Relaxed structures: Pd(111) on BaO(110) (rock salt structure)

The metal film is strained to fit the substrate, and the learned potential PET-MAD placed it. DFT then relaxed the substrate's upper half and the film's two nearest planes, with the rest of the film rigid.

The substrate's slab alone (25 Ba and 25 O atoms), relaxed in r2SCAN+rVV10:
50
Lattice="0 5.5177 0 -19.5082 0 0 0 0 27.7653" pbc="T T F"
Ba -17.559 2.82 5.5
Ba -13.657 2.82 5.5
Ba -9.755 2.82 5.5
Ba -5.854 2.82 5.5
Ba -1.952 2.82 5.5
O -17.559 5.201 5.7
O -13.657 5.201 5.7
O -9.755 5.201 5.7
O -5.854 5.201 5.7
O -1.952 5.201 5.7
O -15.608 2.745 7.235
O -11.707 2.745 7.235
O -7.805 2.745 7.235
O -3.903 2.745 7.235
O -0.002 2.745 7.235
Ba -15.608 0.008 7.325
Ba -11.706 0.008 7.325
Ba -7.805 0.008 7.325
Ba -3.903 0.008 7.325
Ba -0.001 0.008 7.325
O -17.557 0 9.32
O -13.656 0 9.32
O -9.754 0 9.32
O -5.853 0 9.32
O -1.951 0 9.32
Ba -17.557 2.759 9.32
Ba -13.656 2.759 9.32
Ba -9.754 2.759 9.32
Ba -5.853 2.759 9.32
Ba -1.951 2.759 9.32
Ba -15.605 0.007 11.316
Ba -11.704 0 11.308
Ba -3.903 0 11.307
Ba -0.002 0.009 11.316
Ba -7.803 5.494 11.319
O -7.803 2.709 11.407
O -19.502 2.791 11.407
O -15.614 2.79 11.407
O -11.705 2.759 11.384
O -3.903 2.759 11.383
O -17.558 0.318 12.937
O -13.644 0.372 12.939
O -1.965 0.373 12.94
O -9.763 5.145 12.938
O -5.843 5.149 12.936
Ba -17.558 2.703 13.145
Ba -13.65 2.74 13.133
Ba -1.958 2.747 13.134
Ba -9.76 2.776 13.135
Ba -5.845 2.769 13.135

The substrate's slab alone (25 Ba and 25 O atoms), relaxed in r2SCAN+rVV10:
50
Lattice="0 5.5177 0 -19.5082 0 0 0 0 27.7653" pbc="T T F"
Ba -17.559 2.82 5.5
Ba -13.657 2.82 5.5
Ba -9.755 2.82 5.5
Ba -5.854 2.82 5.5
Ba -1.952 2.82 5.5
O -17.559 5.201 5.7
O -13.657 5.201 5.7
O -9.755 5.201 5.7
O -5.854 5.201 5.7
O -1.952 5.201 5.7
O -15.608 2.745 7.235
O -11.707 2.745 7.235
O -7.805 2.745 7.235
O -3.903 2.745 7.235
O -0.002 2.745 7.235
Ba -15.608 0.008 7.325
Ba -11.706 0.008 7.325
Ba -7.805 0.008 7.325
Ba -3.903 0.008 7.325
Ba -0.001 0.008 7.325
O -17.557 0 9.32
O -13.656 0 9.32
O -9.754 0 9.32
O -5.853 0 9.32
O -1.951 0 9.32
Ba -17.557 2.759 9.32
Ba -13.656 2.759 9.32
Ba -9.754 2.759 9.32
Ba -5.853 2.759 9.32
Ba -1.951 2.759 9.32
Ba -15.608 0.009 11.316
Ba -11.706 0.009 11.316
Ba -7.805 0.009 11.316
Ba -3.903 0.009 11.316
Ba -0.001 0.009 11.316
O -15.608 2.746 11.406
O -11.707 2.746 11.406
O -7.805 2.746 11.406
O -3.903 2.746 11.406
O -0.002 2.746 11.406
O -17.559 5.2 12.94
O -13.657 5.2 12.94
O -9.756 5.2 12.94
O -5.854 5.2 12.94
O -1.953 5.2 12.94
Ba -17.559 2.821 13.139
Ba -13.658 2.821 13.139
Ba -9.756 2.821 13.139
Ba -5.854 2.821 13.139
Ba -1.953 2.821 13.139

The strained film alone (64 Pd atoms), relaxed in r2SCAN+rVV10:
64
Lattice="0 5.5177 0 -19.5082 0 0 0 0 27.7653" pbc="T T F"
Pd -15.055 1.365 15.485
Pd -10.178 1.365 15.485
Pd -5.301 1.365 15.485
Pd -0.424 1.365 15.485
Pd -17.493 2.745 15.485
Pd -12.616 2.745 15.485
Pd -7.739 2.745 15.485
Pd -2.862 2.745 15.485
Pd -15.055 4.124 15.485
Pd -10.178 4.124 15.485
Pd -5.301 4.124 15.485
Pd -0.424 4.124 15.485
Pd -17.493 5.503 15.485
Pd -12.616 5.503 15.485
Pd -7.739 5.503 15.485
Pd -2.862 5.503 15.485
Pd -18.315 1.364 17.727
Pd -13.438 1.364 17.727
Pd -8.561 1.364 17.727
Pd -3.684 1.364 17.727
Pd -15.877 2.744 17.727
Pd -11 2.744 17.727
Pd -6.123 2.744 17.727
Pd -1.246 2.744 17.727
Pd -18.315 4.123 17.727
Pd -13.438 4.123 17.727
Pd -8.561 4.123 17.727
Pd -3.684 4.123 17.727
Pd -15.877 5.503 17.727
Pd -11 5.503 17.727
Pd -6.123 5.503 17.727
Pd -1.246 5.503 17.727
Pd -16.696 1.364 19.931
Pd -11.819 1.364 19.931
Pd -6.942 1.364 19.931
Pd -2.065 1.364 19.931
Pd -19.134 2.743 19.931
Pd -14.257 2.743 19.931
Pd -9.38 2.743 19.931
Pd -4.503 2.743 19.931
Pd -16.696 4.123 19.931
Pd -11.819 4.123 19.931
Pd -6.942 4.123 19.931
Pd -2.065 4.123 19.931
Pd -19.134 5.502 19.931
Pd -14.257 5.502 19.931
Pd -9.38 5.502 19.931
Pd -4.503 5.502 19.931
Pd -15.07 1.364 22.177
Pd -10.193 1.364 22.177
Pd -5.316 1.364 22.177
Pd -0.439 1.364 22.177
Pd -17.509 2.743 22.177
Pd -12.632 2.743 22.177
Pd -7.754 2.743 22.177
Pd -2.877 2.743 22.177
Pd -15.07 4.123 22.177
Pd -10.193 4.123 22.177
Pd -5.316 4.123 22.177
Pd -0.439 4.123 22.177
Pd -17.509 5.502 22.177
Pd -12.632 5.502 22.177
Pd -7.754 5.502 22.177
Pd -2.877 5.502 22.177
